Relaxed structures: ScCuAl4Ge2

Shear strain was applied to ScCuAl4Ge2 between [0001] and [11-20]. The strain is the decrease of the right angle between them, in hundredths of a radian. Indices refer to the conventional cell of the ordered crystal (R-3m). Only the atoms relaxed in the strained cells.

ScCuAl4Ge2 (R-3m), relaxed in r2SCAN:
{"group": "R-3m", "cell": {"a": 4.078, "c": 29.708}, "sites": [["Al", "6c", 0, 0, 0.1911], ["Al", "6c", 0, 0, 0.4181], ["Cu", "3b", 0, 0, 0.5], ["Ge", "6c", 0, 0, 0.2805], ["Sc", "3a", 0, 0, 0]]}

ScCuAl4Ge2 (R-3m), relaxed in HISS:
{"group": "R-3m", "cell": {"a": 4.076, "c": 29.593}, "sites": [["Al", "6c", 0, 0, 0.1911], ["Al", "6c", 0, 0, 0.4178], ["Cu", "3b", 0, 0, 0.5], ["Ge", "6c", 0, 0, 0.2806], ["Sc", "3a", 0, 0, 0]]}

ScCuAl4Ge2 (R-3m), relaxed in HSE06:
{"group": "R-3m", "cell": {"a": 4.091, "c": 29.654}, "sites": [["Al", "6c", 0, 0, 0.1911], ["Al", "6c", 0, 0, 0.4177], ["Cu", "3b", 0, 0, 0.5], ["Ge", "6c", 0, 0, 0.2809], ["Sc", "3a", 0, 0, 0]]}

ScCuAl4Ge2 (R-3m), +1.2% shear strain between [0001] and [11-20], relaxed in r2SCAN:
{"group": "P-1", "cell": {"a": 4.078, "b": 4.078, "c": 10.156, "alpha": 89.66, "beta": 78.76, "gamma": 60.0}, "sites": [["Al", "2i", 0.164, 0.418, 0.2542], ["Al", "2i", 0.381, 0.8101, 0.4267], ["Cu", "1g", 0, 0.5, 0.5], ["Ge", "2i", 0.4395, 0.2799, 0.8415], ["Sc", "1a", 0, 0, 0]]}

ScCuAl4Ge2 (R-3m), +1.2% shear strain between [0001] and [11-20], relaxed in HISS:
{"group": "P-1", "cell": {"a": 4.076, "b": 4.076, "c": 10.117, "alpha": 89.67, "beta": 78.72, "gamma": 60.0}, "sites": [["Al", "2i", 0.1648, 0.4176, 0.2533], ["Al", "2i", 0.3809, 0.8102, 0.4268], ["Cu", "1g", 0, 0.5, 0.5], ["Ge", "2i", 0.4394, 0.28, 0.8417], ["Sc", "1a", 0, 0, 0]]}

ScCuAl4Ge2 (R-3m), +1.2% shear strain between [0001] and [11-20], relaxed in HSE06:
{"group": "P-1", "cell": {"a": 4.091, "b": 4.091, "c": 10.138, "alpha": 89.67, "beta": 78.7, "gamma": 60.0}, "sites": [["Al", "2i", 0.1651, 0.4173, 0.253], ["Al", "2i", 0.381, 0.8101, 0.4267], ["Cu", "1g", 0, 0.5, 0.5], ["Ge", "2i", 0.4385, 0.2805, 0.8427], ["Sc", "1a", 0, 0, 0]]}

ScCuAl4Ge2 (R-3m), +2.4% shear strain between [0001] and [11-20], relaxed in r2SCAN:
{"group": "P-1", "cell": {"a": 4.078, "b": 4.078, "c": 10.133, "alpha": 89.33, "beta": 79.08, "gamma": 60.0}, "sites": [["Al", "2i", 0.1643, 0.418, 0.2542], ["Al", "2i", 0.3798, 0.8112, 0.4267], ["Cu", "1g", 0, 0.5, 0.5], ["Ge", "2i", 0.44, 0.2792, 0.8415], ["Sc", "1a", 0, 0, 0]]}

ScCuAl4Ge2 (R-3m), +2.4% shear strain between [0001] and [11-20], relaxed in PBEsol:
{"group": "P-1", "cell": {"a": 4.074, "b": 4.074, "c": 10.032, "alpha": 89.33, "beta": 78.97, "gamma": 60.0}, "sites": [["Al", "2i", 0.1676, 0.4158, 0.2513], ["Al", "2i", 0.3805, 0.8109, 0.4257], ["Cu", "1g", 0, 0.5, 0.5], ["Ge", "2i", 0.4362, 0.2817, 0.8453], ["Sc", "1a", 0, 0, 0]]}

ScCuAl4Ge2 (R-3m), +2.4% shear strain between [0001] and [11-20], relaxed in HISS:
{"group": "P-1", "cell": {"a": 4.076, "b": 4.076, "c": 10.093, "alpha": 89.33, "beta": 79.04, "gamma": 60.0}, "sites": [["Al", "2i", 0.1652, 0.4174, 0.2533], ["Al", "2i", 0.3796, 0.8114, 0.4268], ["Cu", "1g", 0, 0.5, 0.5], ["Ge", "2i", 0.4399, 0.2793, 0.8416], ["Sc", "1a", 0, 0, 0]]}

ScCuAl4Ge2 (R-3m), +2.4% shear strain between [0001] and [11-20], relaxed in HSE06:
{"group": "P-1", "cell": {"a": 4.091, "b": 4.091, "c": 10.115, "alpha": 89.33, "beta": 79.02, "gamma": 60.0}, "sites": [["Al", "2i", 0.1657, 0.417, 0.253], ["Al", "2i", 0.3797, 0.8114, 0.4267], ["Cu", "1g", 0, 0.5, 0.5], ["Ge", "2i", 0.4387, 0.2801, 0.8427], ["Sc", "1a", 0, 0, 0]]}

ScCuAl4Ge2 (R-3m), +3.6% shear strain between [0001] and [11-20], relaxed in r2SCAN:
{"group": "P-1", "cell": {"a": 4.078, "b": 4.078, "c": 10.11, "alpha": 88.99, "beta": 79.39, "gamma": 60.01}, "sites": [["Al", "2i", 0.1649, 0.4181, 0.2542], ["Al", "2i", 0.3785, 0.8124, 0.4268], ["Cu", "1g", 0, 0.5, 0.5], ["Ge", "2i", 0.4404, 0.2785, 0.8414], ["Sc", "1a", 0, 0, 0]]}

ScCuAl4Ge2 (R-3m), +3.6% shear strain between [0001] and [11-20], relaxed in PBEsol:
{"group": "P-1", "cell": {"a": 4.074, "b": 4.074, "c": 10.009, "alpha": 88.99, "beta": 79.29, "gamma": 60.01}, "sites": [["Al", "2i", 0.1687, 0.4154, 0.2513], ["Al", "2i", 0.3792, 0.8121, 0.4258], ["Cu", "1g", 0, 0.5, 0.5], ["Ge", "2i", 0.436, 0.2815, 0.8452], ["Sc", "1a", 0, 0, 0]]}

ScCuAl4Ge2 (R-3m), +3.6% shear strain between [0001] and [11-20], relaxed in HISS:
{"group": "P-1", "cell": {"a": 4.076, "b": 4.076, "c": 10.07, "alpha": 88.99, "beta": 79.35, "gamma": 60.01}, "sites": [["Al", "2i", 0.1657, 0.4174, 0.2533], ["Al", "2i", 0.3783, 0.8126, 0.4269], ["Cu", "1g", 0, 0.5, 0.5], ["Ge", "2i", 0.4403, 0.2786, 0.8415], ["Sc", "1a", 0, 0, 0]]}

ScCuAl4Ge2 (R-3m), +3.6% shear strain between [0001] and [11-20], relaxed in HSE06:
{"group": "P-1", "cell": {"a": 4.091, "b": 4.091, "c": 10.092, "alpha": 88.99, "beta": 79.33, "gamma": 60.01}, "sites": [["Al", "2i", 0.1665, 0.4167, 0.2529], ["Al", "2i", 0.3783, 0.8126, 0.4268], ["Cu", "1g", 0, 0.5, 0.5], ["Ge", "2i", 0.4389, 0.2797, 0.8426], ["Sc", "1a", 0, 0, 0]]}
